Relaxed structures from a DFT study of these cases:
- an O vacancy with added S near the interface of amorphous SiO2 on amorphous InGaZnO4 (model 2)
- an O vacancy near the interface of amorphous SiO2 on amorphous InGaZnO4 (model 2)

They can include metastable forms and reference structures, such as a clean host or a free molecule. Learned potentials proposed many of the starting structures, and made any amorphous part.

A periodic cell (Ga20In20O149SSi35Zn20, charge +2), relaxed in r2SCAN:
245
Lattice="11 0 0 0 11 0 0 0 26.7144" pbc="T T T"
O 1.566 6.911 -0.001
O 3.509 9.114 0.078
In 10.935 9.186 0.055
Zn 8.884 1.012 0.268
O 6.905 1.391 0.356
Zn 10.518 3.342 0.439
O 7.179 3.945 0.523
O 6.666 6.916 0.767
O 6.695 9.496 0.885
S 9.81 6.964 1.064
O 9.556 10.402 1.131
Ga 2.468 10.502 1.121
Zn 5.789 0.18 1.315
Zn 2.958 7.692 1.264
Zn 0.735 5.902 1.43
O 9.361 2.385 1.72
Zn 2.303 2.542 1.656
O 0.875 3.997 1.744
O 1.339 9.079 1.717
O 3.942 6.138 1.782
O 4.023 0.12 1.893
O 1.427 0.861 2.074
Zn 10.433 0.81 2.489
O 9.316 7.603 2.487
In 8.109 9.513 2.534
In 7.832 3.558 2.599
In 5.624 6.87 2.658
O 3.204 3.32 3.145
O 1.333 6.657 3.132
O 3.511 8.651 3.232
O 9.393 4.758 3.425
O 6.311 10.618 3.389
O 6.532 2.32 3.548
In 2.951 5.349 3.47
O 6.849 5.318 3.561
Ga 1.62 8.481 3.57
Ga 4.494 10.181 3.624
O 8.904 0.056 3.664
In 0.175 3.764 3.749
O 7.146 7.943 3.66
Ga 8.506 6.432 3.813
Zn 4.666 2.436 4.031
Zn 1.855 0.792 4.077
O 0.197 1.81 4.278
O 3.751 0.67 4.489
Ga 7.277 0.907 4.528
O 0.985 9.97 4.535
O 4.467 6.353 4.555
Zn 10.079 0.305 5.224
O 1.532 4.686 5.211
Ga 5.874 5.208 5.314
O 9.354 6.829 5.39
O 1.872 7.77 5.544
Zn 6.744 8.667 5.498
O 4.855 9.275 5.47
O 4.637 3.767 5.629
O 8.648 1.558 5.699
Ga 3.78 7.756 5.711
O 6.165 1.056 6.191
O 7.333 4.319 6.246
O 6.568 6.776 6.2
O 8.195 9.726 6.182
Ga 2.832 3.701 6.256
In 0.304 6.38 6.279
Ga 1.158 9.505 6.409
In 4.209 0.279 6.545
O 2.567 1.878 6.518
O 0.102 0.031 6.844
In 9.177 3.175 6.799
Ga 8.215 6.042 6.781
Zn 6.226 2.884 7.22
O 4.046 6.817 7.245
O 2.76 9.863 7.245
O 9.784 5.127 7.295
Zn 7.726 0.39 7.386
O 10.929 8.4 7.425
Ga 1.041 1.431 7.538
Ga 9.097 8.927 7.576
O 0.033 2.933 7.688
O 2.824 4.232 7.989
Zn 5.835 6.972 8.141
O 8.381 7.336 8.153
O 7.962 2.243 8.255
O 1.084 6.167 8.276
Ga 2.953 6.066 8.497
O 4.549 0.545 8.608
O 8.383 10.117 8.833
Zn 3.357 2.574 8.905
O 5.388 3.091 8.938
Zn 0.145 4.504 8.897
O 5.57 8.685 8.939
O 6.913 5.505 8.99
O 1.787 1.352 9.211
In 3.699 9.631 9.152
Ga 0.627 7.865 9.287
O 2.561 7.797 9.623
Ga 8.607 6.164 9.705
O 4.185 5.822 9.88
Ga 8.553 2.66 9.952
Ga 5.609 4.611 9.979
O 0.406 9.57 10.1
O 9.951 1.503 10.196
O 9.331 4.389 10.188
O 10.269 7.029 10.192
Zn 9.748 10.579 10.163
In 5.262 1.345 10.449
In 6.978 8.976 10.403
Ga 0.686 1.959 10.537
O 3.762 2.763 10.845
O 0.983 3.818 10.776
O 3.505 10.538 11.036
O 7.852 7.123 11.121
O 7.281 2.119 11.173
Ga 3.686 7.09 11.233
O 6.043 10.635 11.355
O 8.657 9.733 11.608
Ga 2.674 3.916 11.679
In 1.587 10.103 11.723
O 5.906 4.723 11.785
Zn 10.459 4.667 11.931
O 5.308 7.898 11.881
O 0.937 1.095 12.111
In 9.65 7.925 12.207
O 2.94 5.671 12.26
O 2.707 8.256 12.357
In 7.515 0.345 12.598
Zn 6.905 3.388 12.743
O 10.766 6.295 12.825
In 6.698 6.407 12.761
In 4.365 9.652 12.817
Zn 1.432 7.037 13.232
O 0.309 9.056 13.281
O 2.551 3.388 13.428
O 8.099 4.734 13.524
O 6.135 1.868 13.553
O 10.333 3.447 13.589
O 9.015 0.731 13.839
O 8.166 7.565 13.796
O 2.456 10.491 13.794
In 0.92 2.072 13.918
O 5.682 10.485 14.176
In 3.452 5.042 14.275
O 5.27 6.191 14.382
Si 1.148 9.837 14.468
Si 9.178 4.078 14.575
Si 5.602 0.986 14.811
O 0.182 0.053 14.988
O 2.166 6.474 15.095
Si 9.539 10.965 15.132
O 4.121 1.454 15.262
Si 8.173 8.085 15.33
O 8.957 9.484 15.293
O 8.293 2.997 15.401
O 4.032 8.219 15.582
O 9.867 4.98 15.749
Si 5.298 7.205 15.683
O 1.445 8.894 15.736
O 1.623 2.456 15.751
O 6.607 8.108 15.774
Si 2.531 7.75 16.05
O 6.599 1.134 16.086
Si 3.149 2.378 16.147
O 3.884 3.938 16.13
O 9.203 0.76 16.486
Si 8.005 1.835 16.485
O 8.894 7.22 16.466
O 5.072 6.192 16.928
Si 9.41 5.822 17.063
Si 4.655 4.707 17.401
O 2.569 7.508 17.629
O 3.174 1.931 17.682
O 5.937 3.86 17.799
O 8.237 5.073 17.892
O 8.027 2.417 17.982
O 10.573 6.157 18.136
O 0.749 0.736 18.372
Si 7.413 3.814 18.469
O 3.639 4.774 18.627
Si 2.003 1.738 18.768
O 1.358 3.146 19.229
Si 2.596 7.878 19.203
O 9.863 9.731 19.218
Si 10.845 0.012 19.52
O 3.002 9.414 19.485
Si 10.862 6.513 19.696
O 1.153 7.472 19.786
O 2.862 1.058 19.965
O 3.674 6.985 19.996
O 7.348 3.787 20.073
Si 3.775 5.389 20.128
O 9.905 1.097 20.3
O 9.701 7.391 20.429
O 0.083 5.104 20.486
Si 2.534 10.579 20.516
Si 1.219 3.953 20.621
Si 9.287 8.949 20.561
O 0.936 10.47 20.606
O 5.204 5.108 20.752
O 7.69 8.983 20.905
O 2.608 4.703 21.001
Si 6.54 4.44 21.303
Si 9.345 0.555 21.727
O 7.721 0.489 21.81
O 0.947 2.835 21.766
O 9.783 9.948 21.806
O 7.462 5.598 21.93
O 3.156 10.497 21.981
Si 7.199 9.96 22.128
O 5.609 9.771 22.204
O 6.1 3.313 22.375
O 9.966 1.487 22.894
Si 4.429 10.583 22.935
Si 0.395 2.213 23.131
O 5.036 1.046 23.24
O 9.62 5.004 23.299
Si 8.268 5.918 23.274
O 8.877 7.421 23.352
Si 5.437 2.552 23.604
O 7.757 9.706 23.653
O 1.309 1.156 23.986
O 4.027 3.19 24.16
O 0.4 3.417 24.215
O 3.931 9.945 24.331
Si 10.729 4.851 24.434
O 0.915 5.957 24.363
Si 8.798 8.688 24.352
O 7.332 5.584 24.534
O 3.169 7.376 24.743
O 6.499 2.667 24.85
O 10.199 9.259 24.874
Si 3.978 8.68 25.307
Si 2.16 6.267 25.351
O 5.526 8.244 25.449
Si 1.128 1.195 25.6
Si 3.476 3.375 25.654
O 8.066 8.146 25.739
O 2.876 4.858 25.785
O 10.054 4.819 25.942
O 10.667 1.66 26.151
O 2.308 2.295 26.201
O 1.463 10.746 26.242
Si 6.315 2.785 26.448
In 8.057 5.675 26.383
Si 6.673 8.267 26.553
O 4.706 3.048 26.708

A periodic cell (Ga20In20O149SSi35Zn20, charge +1, net moment 1 μB), relaxed in r2SCAN:
245
Lattice="11 0 0 0 11 0 0 0 26.7144" pbc="T T T"
O 1.557 6.844 0.043
In 10.901 9.239 0.047
O 3.476 9.11 0.067
Zn 8.858 1.035 0.25
O 6.873 1.38 0.317
Zn 10.528 3.332 0.529
O 7.141 3.939 0.492
O 6.671 6.91 0.787
O 6.643 9.49 0.881
S 9.828 7.05 1.023
O 9.523 10.433 1.116
Ga 2.454 10.509 1.109
Zn 5.771 0.193 1.319
Zn 2.914 7.694 1.274
Zn 0.669 5.884 1.502
O 9.305 2.36 1.715
O 1.328 9.09 1.712
Zn 2.257 2.567 1.757
O 3.901 6.147 1.796
O 4.01 0.099 1.897
O 0.84 3.99 1.873
O 1.42 0.859 2.046
O 9.3 7.676 2.435
Zn 10.408 0.832 2.491
In 8.077 9.527 2.514
In 7.773 3.573 2.562
In 5.58 6.861 2.674
O 3.317 3.344 3.112
O 9.329 4.892 3.081
O 1.297 6.679 3.169
O 3.497 8.647 3.25
O 6.295 10.614 3.387
In 2.904 5.334 3.485
O 6.552 2.299 3.559
O 6.785 5.306 3.574
O 7.131 7.934 3.645
Ga 1.604 8.491 3.576
Ga 4.481 10.179 3.627
O 8.89 0.034 3.669
Ga 8.48 6.451 3.747
In 10.986 3.807 3.913
Zn 1.852 0.785 4.056
Zn 4.695 2.431 4.061
O 0.192 1.768 4.229
O 3.738 0.67 4.497
Ga 7.296 0.888 4.532
O 0.971 9.971 4.545
O 4.441 6.341 4.575
Zn 10.113 0.287 5.207
O 1.639 4.708 5.255
Ga 5.878 5.208 5.312
O 9.353 6.749 5.345
Zn 6.741 8.66 5.491
O 4.853 9.272 5.478
O 1.872 7.786 5.571
O 8.663 1.507 5.731
O 4.698 3.741 5.687
Ga 3.777 7.747 5.714
O 6.175 1.05 6.193
O 7.375 4.332 6.228
O 6.567 6.776 6.203
O 8.2 9.705 6.172
Ga 2.888 3.713 6.293
In 0.327 6.338 6.262
Ga 1.165 9.498 6.422
In 4.225 0.276 6.548
O 2.611 1.888 6.578
In 9.252 3.205 6.713
Ga 8.229 6.043 6.763
O 0.118 0.031 6.859
Zn 6.267 2.903 7.213
O 4.057 6.843 7.271
O 2.762 9.879 7.264
Zn 7.782 0.422 7.361
O 9.786 5.167 7.385
O 10.926 8.394 7.434
Ga 1.059 1.431 7.553
Ga 9.099 8.928 7.571
O 0.052 2.934 7.728
O 2.865 4.226 8.035
Zn 5.861 6.985 8.135
O 8.355 7.351 8.149
O 8.02 2.291 8.218
O 1.114 6.175 8.283
Ga 2.976 6.061 8.509
O 4.551 0.554 8.622
O 8.397 10.136 8.824
Zn 3.378 2.534 8.899
Zn 0.155 4.521 8.902
O 5.433 3.08 8.953
O 6.913 5.509 9.005
O 5.578 8.692 8.954
O 1.79 1.327 9.236
In 3.707 9.634 9.156
Ga 0.637 7.858 9.275
Ga 8.617 6.163 9.684
O 2.575 7.806 9.652
Ga 8.573 2.681 9.921
O 4.193 5.822 9.906
Ga 5.614 4.61 9.984
O 0.413 9.556 10.115
Zn 9.775 10.588 10.137
O 9.951 1.509 10.227
O 9.333 4.401 10.223
O 10.279 7.025 10.188
In 5.3 1.357 10.44
In 7.004 8.992 10.388
Ga 0.689 1.966 10.54
O 3.783 2.762 10.847
O 0.993 3.821 10.792
O 3.52 10.533 11.048
O 7.867 7.133 11.112
O 7.311 2.129 11.165
Ga 3.69 7.103 11.238
O 6.066 10.644 11.363
O 8.683 9.743 11.597
Ga 2.692 3.918 11.669
In 1.601 10.104 11.724
O 5.91 4.725 11.8
Zn 10.461 4.674 11.931
O 5.316 7.901 11.893
O 0.945 1.094 12.114
In 9.667 7.928 12.184
O 2.939 5.677 12.264
O 2.72 8.26 12.386
In 7.565 0.369 12.565
Zn 6.925 3.392 12.734
In 6.711 6.418 12.748
O 10.772 6.3 12.834
In 4.386 9.661 12.816
Zn 1.44 7.036 13.232
O 0.314 9.065 13.286
O 2.579 3.387 13.424
O 8.112 4.736 13.535
O 6.173 1.861 13.553
O 10.351 3.447 13.597
O 8.179 7.574 13.791
O 2.463 10.506 13.805
O 9.027 0.734 13.857
In 0.945 2.074 13.911
O 5.682 10.479 14.195
In 3.474 5.047 14.261
O 5.289 6.193 14.388
Si 1.159 9.841 14.47
Si 9.194 4.076 14.578
Si 5.624 0.984 14.807
O 0.194 0.051 15.008
O 2.183 6.466 15.102
Si 9.553 10.965 15.145
O 4.146 1.47 15.256
Si 8.186 8.086 15.325
O 8.971 9.484 15.311
O 8.312 2.999 15.415
O 4.045 8.216 15.598
O 1.641 2.461 15.749
Si 5.314 7.206 15.687
O 1.458 8.89 15.735
O 9.886 4.976 15.754
O 6.622 8.11 15.779
O 6.611 1.137 16.093
Si 3.168 2.384 16.14
O 3.901 3.944 16.13
Si 2.542 7.745 16.05
O 9.213 0.758 16.502
Si 8.017 1.836 16.493
O 8.903 7.215 16.461
O 5.093 6.195 16.936
Si 9.42 5.82 17.06
Si 4.665 4.712 17.402
O 2.57 7.504 17.632
O 3.186 1.929 17.675
O 5.941 3.863 17.819
O 8.246 5.074 17.891
O 8.031 2.419 17.991
O 10.582 6.154 18.135
O 0.756 0.73 18.356
Si 7.422 3.818 18.477
O 3.635 4.78 18.619
Si 2.008 1.734 18.755
O 1.361 3.141 19.216
Si 2.595 7.874 19.205
O 9.868 9.718 19.197
Si 10.844 0.006 19.499
O 3.001 9.41 19.486
Si 10.864 6.507 19.696
O 1.153 7.47 19.79
O 2.862 1.052 19.955
O 3.669 6.981 20.003
O 7.368 3.803 20.082
Si 3.775 5.384 20.123
O 9.895 1.09 20.268
O 9.7 7.384 20.421
O 0.088 5.096 20.482
Si 9.283 8.943 20.542
Si 2.528 10.578 20.513
Si 1.221 3.939 20.615
O 0.93 10.469 20.592
O 5.21 5.108 20.733
O 7.684 8.975 20.871
O 2.612 4.688 20.994
Si 6.533 4.434 21.309
Si 9.327 0.554 21.697
O 0.943 2.814 21.746
O 7.704 0.481 21.762
O 9.771 9.949 21.781
O 7.431 5.587 21.974
O 3.138 10.496 21.981
O 5.59 9.76 22.148
Si 7.181 9.953 22.091
O 6.064 3.286 22.342
O 9.938 1.496 22.858
Si 4.424 10.558 22.923
Si 0.375 2.205 23.116
O 5.043 1.014 23.233
O 9.591 5.004 23.332
Si 8.245 5.921 23.314
O 8.848 7.428 23.356
Si 5.415 2.531 23.587
O 7.725 9.708 23.616
O 1.269 1.139 23.973
O 3.999 3.152 24.134
O 0.387 3.413 24.186
Si 8.764 8.706 24.348
O 3.942 9.903 24.311
O 0.877 5.948 24.395
Si 10.704 4.83 24.464
O 7.325 5.603 24.585
O 3.115 7.366 24.748
O 6.487 2.669 24.816
O 10.161 9.295 24.854
Si 3.951 8.652 25.31
Si 2.132 6.244 25.378
O 5.487 8.184 25.465
Si 1.101 1.204 25.594
Si 3.451 3.348 25.635
O 8.029 8.186 25.733
O 2.877 4.839 25.751
O 10.041 4.766 25.97
O 10.649 1.681 26.147
O 2.279 2.29 26.175
O 1.442 10.748 26.223
Si 6.292 2.778 26.417
In 8.079 5.671 26.432
Si 6.643 8.252 26.562
O 4.686 3.022 26.674

A periodic cell (Ga20In20O149SSi35Zn20), relaxed in r2SCAN:
245
Lattice="11 0 0 0 11 0 0 0 26.7144" pbc="T T T"
O 6.916 1.35 0.058
In 8.328 5.637 0.07
O 3.513 9.1 0.087
Zn 8.957 1.09 0.189
O 7.189 3.845 0.499
Zn 10.597 3.449 0.635
O 6.692 6.862 0.69
Zn 5.812 0.097 0.879
O 6.684 9.403 0.966
O 9.72 10.53 0.997
Ga 2.548 10.554 1.105
Zn 2.702 7.575 1.226
S 9.75 7.574 1.163
O 9.441 2.307 1.739
Zn 2.223 2.649 1.699
O 4.008 6.26 1.716
O 4.215 0.051 1.816
O 1.493 9.2 1.811
O 1.592 0.903 2.109
O 0.821 4.173 2.073
O 8.949 5.126 2.124
In 8.372 9.3 2.338
Zn 10.523 0.732 2.435
Zn 10.927 6.131 2.376
In 7.844 3.349 2.609
In 5.782 6.659 2.593
O 3.432 3.34 2.952
O 1.606 6.839 2.965
In 2.95 5.295 3.29
O 6.539 1.961 3.401
O 7.493 7.592 3.523
Ga 4.58 10.259 3.476
Ga 1.634 8.595 3.623
O 8.91 10.865 3.568
O 6.72 5.035 3.685
Ga 8.506 5.896 3.821
O 3.532 8.781 3.764
O 6.38 10.15 3.789
Zn 4.75 2.407 3.986
In 0.06 3.617 3.955
Zn 1.912 0.8 4.21
O 0.17 1.621 4.249
O 10.176 6.467 4.377
O 3.844 0.628 4.484
Ga 7.322 0.666 4.5
O 9.091 3.952 4.455
O 4.475 6.305 4.464
O 0.901 10.005 4.612
O 1.569 4.639 5.138
Zn 10.081 0.098 5.165
Zn 6.87 8.636 5.174
Ga 5.738 5.143 5.361
Ga 3.708 7.75 5.492
O 4.54 3.66 5.555
O 1.775 7.781 5.569
O 8.619 1.313 5.712
O 5.029 9.028 6.018
O 8.32 9.53 6.114
Ga 2.779 3.603 6.18
In 0.261 6.316 6.167
O 6.639 6.725 6.187
O 6.161 0.95 6.261
O 2.388 1.783 6.328
In 4.262 0.098 6.522
In 9.008 3.227 6.47
O 7.011 4.213 6.466
Ga 1.08 9.466 6.463
O 10.984 10.957 6.939
O 3.951 6.684 7.056
O 9.541 5.297 7.162
Zn 7.853 0.363 7.329
Zn 6.152 2.66 7.314
O 2.675 9.881 7.276
Ga 0.894 1.463 7.433
O 10.9 3.01 7.418
Ga 7.724 5.78 7.372
Zn 5.548 7.739 7.532
O 10.862 8.301 7.461
Ga 9.043 8.817 7.607
O 2.823 4.106 7.935
O 8.034 2.255 8.176
O 1.064 6.078 8.216
Ga 2.968 5.948 8.391
O 8.198 7.391 8.402
O 4.415 0.616 8.603
Zn 0.001 4.482 8.696
O 8.367 10.112 8.808
Zn 3.332 2.483 8.892
O 5.398 3.051 9.038
O 1.656 1.416 9.113
O 7.194 5.223 9.117
O 5.405 8.724 9.097
Ga 0.658 7.81 9.246
In 3.533 9.711 9.182
O 2.568 7.743 9.566
O 4.172 5.754 9.831
Ga 8.72 6.164 9.848
Ga 8.595 2.697 9.85
Ga 5.647 4.634 9.952
O 0.498 9.57 10.046
Zn 9.829 10.568 10.038
O 9.956 1.501 10.195
O 9.499 4.374 10.176
O 10.334 7.06 10.266
In 7.032 8.935 10.327
In 5.264 1.327 10.454
Ga 0.688 1.989 10.541
O 1.044 3.81 10.844
O 3.675 2.622 10.871
O 7.348 2.154 11.129
Ga 3.704 7.087 11.143
O 3.499 10.591 11.071
O 7.887 7.116 11.208
O 6.1 10.618 11.336
O 8.733 9.735 11.542
Ga 2.741 3.915 11.671
In 1.572 10.116 11.747
O 5.886 4.735 11.786
Zn 10.59 4.678 11.93
O 5.308 7.863 11.888
O 0.915 1.1 12.119
O 2.981 5.689 12.244
In 9.666 7.947 12.269
O 2.711 8.27 12.29
In 7.644 0.399 12.455
Zn 6.921 3.388 12.694
In 6.694 6.411 12.791
In 4.403 9.645 12.775
O 10.783 6.3 12.877
Zn 1.473 7.043 13.176
O 0.308 9.073 13.307
O 2.606 3.42 13.443
O 6.197 1.826 13.5
O 8.089 4.739 13.53
O 10.351 3.465 13.616
O 8.17 7.588 13.848
O 2.454 10.493 13.809
O 9.007 0.742 13.859
In 0.964 2.106 13.906
O 5.617 10.466 14.212
In 3.485 5.085 14.264
O 5.294 6.228 14.428
Si 1.147 9.86 14.491
Si 9.183 4.104 14.578
Si 5.628 0.984 14.772
O 0.185 0.077 15.014
O 2.183 6.504 15.079
Si 9.542 0.001 15.157
O 4.172 1.537 15.235
O 8.973 9.516 15.346
O 8.303 3.041 15.437
Si 8.176 8.125 15.372
O 4.035 8.245 15.618
O 1.658 2.481 15.749
O 9.862 5.03 15.744
Si 5.311 7.25 15.722
O 6.612 8.163 15.821
O 1.44 8.914 15.76
O 6.614 1.151 16.064
Si 3.188 2.424 16.138
O 3.905 3.996 16.15
Si 2.529 7.768 16.052
O 9.209 0.81 16.508
Si 7.997 1.872 16.504
O 8.886 7.255 16.515
O 5.109 6.237 16.97
Si 9.411 5.846 17.073
Si 4.663 4.757 17.431
O 2.555 7.506 17.63
O 3.208 1.971 17.676
O 5.926 3.902 17.873
O 8.243 5.085 17.895
O 7.985 2.441 18.014
O 10.581 6.162 18.145
O 0.772 0.797 18.351
Si 7.412 3.854 18.521
O 3.63 4.849 18.641
Si 2.031 1.788 18.763
O 1.403 3.204 19.227
Si 2.571 7.929 19.191
O 9.865 9.785 19.171
O 2.991 9.467 19.432
Si 10.852 0.064 19.485
Si 10.857 6.557 19.7
O 1.12 7.555 19.769
O 2.879 1.092 19.96
O 3.632 7.056 20.02
O 7.392 3.905 20.13
Si 3.797 5.465 20.14
O 9.925 1.158 20.262
O 9.671 7.44 20.387
O 0.135 5.162 20.498
Si 9.271 9.008 20.518
Si 2.534 10.611 20.498
Si 1.265 3.997 20.634
O 0.937 10.509 20.566
O 5.27 5.274 20.693
O 7.672 9.076 20.847
O 2.664 4.733 21.021
Si 6.501 4.491 21.355
O 7.741 0.579 21.75
Si 9.366 0.616 21.695
O 0.986 2.854 21.742
O 9.786 10.004 21.747
O 3.127 10.475 21.966
Si 7.2 10.056 22.086
O 5.855 3.291 22.218
O 7.341 5.523 22.236
O 5.606 9.919 22.165
O 10.006 1.528 22.861
Si 4.384 10.622 22.945
Si 0.432 2.258 23.128
O 4.851 1.124 23.288
O 9.603 5.042 23.405
O 8.792 7.468 23.358
Si 8.249 5.942 23.509
Si 5.278 2.644 23.558
O 7.779 9.797 23.581
O 1.342 1.21 23.992
O 3.917 3.358 24.14
O 0.44 3.473 24.174
O 0.93 5.991 24.293
Si 8.809 8.777 24.321
O 3.937 9.937 24.325
Si 10.759 4.884 24.497
O 6.427 2.81 24.702
O 3.209 7.38 24.707
O 10.245 9.339 24.734
O 7.518 5.691 24.898
Si 3.991 8.673 25.322
Si 2.087 6.393 25.351
O 5.55 8.284 25.436
Si 1.159 1.3 25.615
Si 3.438 3.523 25.674
O 8.084 8.382 25.729
O 2.802 4.989 25.885
O 10.205 4.827 26.035
O 10.726 1.806 26.154
O 2.3 2.417 26.22
O 1.538 10.845 26.235
Si 6.318 2.829 26.321
Si 6.708 8.228 26.529
O 4.714 3.101 26.623
O 1.391 7.2 26.551
In 0.081 9.19 26.616

A periodic cell (Ga20In20O149SSi35Zn20, charge +1, net moment 1 μB), relaxed in r2SCAN:
245
Lattice="11 0 0 0 11 0 0 0 26.7144" pbc="T T T"
O 6.925 1.354 0.095
O 3.512 9.085 0.109
Zn 8.968 1.039 0.204
O 7.191 3.853 0.531
Zn 10.597 3.436 0.612
O 6.69 6.859 0.688
Zn 5.778 0.096 0.85
O 6.683 9.416 0.941
O 9.732 10.45 1.025
Ga 2.542 10.553 1.127
Zn 2.718 7.563 1.23
S 9.669 7.621 1.284
O 9.42 2.304 1.722
Zn 2.21 2.634 1.695
O 4.009 6.228 1.702
O 4.208 0.054 1.823
O 1.467 9.189 1.8
O 1.574 0.891 2.125
O 0.795 4.158 2.064
O 9.012 5.276 2.072
Zn 10.945 6.099 2.39
In 8.244 9.354 2.439
Zn 10.525 0.732 2.469
In 7.852 3.363 2.62
In 5.771 6.653 2.588
O 1.611 6.835 2.932
O 3.4 3.323 2.965
In 2.955 5.287 3.295
O 6.536 1.989 3.42
O 7.461 7.601 3.546
Ga 4.589 10.252 3.479
Ga 1.624 8.587 3.627
O 8.908 10.935 3.561
O 6.757 5.04 3.651
O 3.535 8.77 3.728
O 6.406 10.166 3.766
Ga 8.514 5.934 3.85
Zn 4.734 2.403 3.986
In 0.099 3.607 3.98
Zn 1.916 0.807 4.257
O 0.161 1.615 4.256
O 9.104 3.976 4.383
O 4.492 6.302 4.441
O 10.189 6.493 4.373
O 3.862 0.615 4.492
Ga 7.31 0.711 4.539
O 0.899 10.006 4.605
O 1.583 4.658 5.128
Zn 10.06 0.074 5.188
Zn 6.874 8.64 5.217
Ga 5.745 5.139 5.352
O 4.538 3.671 5.54
Ga 3.713 7.748 5.476
O 1.782 7.778 5.54
O 8.638 1.346 5.725
O 5.036 9.029 5.988
O 8.379 9.529 6.065
Ga 2.783 3.613 6.181
In 0.254 6.329 6.188
O 6.632 6.723 6.174
O 6.187 0.945 6.257
O 2.371 1.795 6.285
O 7.021 4.211 6.435
In 4.286 0.09 6.53
In 9.03 3.262 6.467
Ga 1.09 9.472 6.461
O 10.996 10.964 6.937
O 3.951 6.677 7.029
O 9.528 5.312 7.093
Zn 6.175 2.671 7.321
O 2.693 9.871 7.259
Zn 7.893 0.406 7.361
Ga 0.893 1.479 7.422
O 10.925 3.044 7.408
Ga 7.729 5.791 7.357
O 10.877 8.303 7.446
Zn 5.535 7.726 7.534
Ga 9.055 8.826 7.594
O 2.818 4.114 7.934
O 8.048 2.288 8.172
O 1.066 6.077 8.216
Ga 2.973 5.966 8.387
O 8.208 7.396 8.377
O 4.42 0.627 8.592
Zn 0.115 4.437 8.78
O 8.377 10.12 8.783
Zn 3.346 2.491 8.887
O 5.401 3.058 9.03
O 1.669 1.424 9.09
O 7.205 5.226 9.093
O 5.412 8.753 9.065
Ga 0.665 7.82 9.247
In 3.53 9.722 9.184
O 2.576 7.744 9.545
O 4.196 5.776 9.807
Ga 8.73 6.166 9.835
Ga 8.604 2.705 9.857
Ga 5.661 4.642 9.941
O 0.509 9.584 10.028
Zn 9.825 10.565 10.044
O 9.968 1.502 10.159
O 9.507 4.381 10.17
O 10.333 7.077 10.251
In 7.014 8.925 10.337
In 5.266 1.336 10.461
Ga 0.7 1.973 10.529
O 1.041 3.815 10.786
O 3.671 2.627 10.861
O 7.354 2.15 11.123
Ga 3.714 7.085 11.137
O 3.495 10.6 11.067
O 7.886 7.107 11.193
O 6.094 10.62 11.322
O 8.723 9.73 11.528
Ga 2.733 3.919 11.656
In 1.57 10.114 11.746
O 5.897 4.734 11.77
Zn 10.579 4.665 11.934
O 5.319 7.873 11.865
O 0.916 1.102 12.11
O 2.989 5.686 12.225
In 9.662 7.943 12.265
O 2.716 8.266 12.274
In 7.624 0.387 12.466
Zn 6.925 3.387 12.693
In 6.696 6.406 12.787
In 4.394 9.643 12.775
O 10.79 6.298 12.855
Zn 1.474 7.045 13.173
O 0.309 9.067 13.294
O 2.569 3.428 13.422
O 6.177 1.832 13.486
O 8.09 4.741 13.523
O 10.344 3.463 13.605
O 9.008 0.734 13.844
O 8.17 7.584 13.836
O 2.451 10.485 13.8
In 0.949 2.098 13.908
O 5.622 10.471 14.192
In 3.471 5.076 14.26
O 5.281 6.226 14.407
Si 1.143 9.854 14.485
Si 9.179 4.102 14.575
Si 5.617 0.987 14.764
O 0.181 0.075 14.999
O 2.176 6.504 15.069
Si 9.537 10.993 15.146
O 4.159 1.529 15.231
O 8.974 9.507 15.331
O 8.298 3.033 15.421
Si 8.172 8.118 15.363
O 4.028 8.244 15.601
O 1.65 2.478 15.744
O 9.857 5.023 15.744
Si 5.303 7.246 15.705
O 6.605 8.158 15.799
O 1.432 8.911 15.754
O 6.608 1.149 16.048
Si 2.525 7.767 16.046
Si 3.178 2.418 16.14
O 3.894 3.989 16.14
O 9.203 0.802 16.494
Si 7.992 1.865 16.491
O 8.875 7.247 16.507
O 5.099 6.231 16.951
Si 9.402 5.84 17.073
Si 4.654 4.754 17.42
O 2.557 7.512 17.624
O 3.195 1.971 17.678
O 5.916 3.896 17.86
O 8.234 5.077 17.893
O 7.98 2.432 18
O 10.567 6.164 18.147
O 0.764 0.795 18.369
Si 7.402 3.842 18.508
O 3.621 4.848 18.631
Si 2.025 1.786 18.774
O 1.392 3.198 19.245
Si 2.571 7.93 19.187
O 9.859 9.791 19.199
O 2.99 9.468 19.439
Si 10.852 0.065 19.509
Si 10.852 6.561 19.7
O 1.118 7.555 19.762
O 2.879 1.094 19.969
O 3.633 7.055 20.013
O 7.375 3.871 20.118
Si 3.79 5.463 20.129
O 9.927 1.157 20.295
O 9.672 7.441 20.402
O 0.128 5.168 20.504
Si 9.273 9.007 20.543
Si 2.538 10.611 20.505
Si 1.258 4.006 20.641
O 0.941 10.511 20.588
O 5.261 5.256 20.683
O 7.676 9.072 20.89
O 2.66 4.739 21.02
Si 6.497 4.481 21.336
Si 9.373 0.611 21.725
O 7.749 0.573 21.804
O 0.981 2.883 21.775
O 9.793 9.998 21.779
O 3.144 10.479 21.972
Si 7.213 10.049 22.131
O 5.869 3.305 22.249
O 7.361 5.531 22.178
O 5.622 9.912 22.233
O 10.015 1.52 22.895
Si 4.384 10.63 22.969
Si 0.435 2.263 23.147
O 4.847 1.133 23.32
O 9.593 5.011 23.404
O 8.82 7.444 23.358
Si 8.246 5.926 23.464
Si 5.284 2.653 23.58
O 7.806 9.779 23.627
O 1.356 1.216 24.006
O 3.926 3.373 24.17
O 0.426 3.458 24.225
O 0.912 5.988 24.307
Si 8.829 8.738 24.335
O 3.914 9.948 24.351
Si 10.745 4.878 24.5
O 6.428 2.808 24.735
O 3.191 7.381 24.74
O 7.47 5.668 24.833
O 10.266 9.28 24.782
Si 3.985 8.678 25.333
Si 2.067 6.389 25.365
O 5.549 8.294 25.433
Si 1.172 1.29 25.624
Si 3.438 3.53 25.699
O 8.1 8.304 25.737
O 2.778 4.989 25.913
O 10.175 4.848 26.044
O 10.729 1.767 26.184
O 2.301 2.415 26.243
O 1.556 10.836 26.242
Si 6.316 2.827 26.35
Si 6.708 8.226 26.522
O 1.354 7.196 26.57
In 0.152 9.149 26.624
O 4.715 3.11 26.656
In 8.273 5.627 26.702
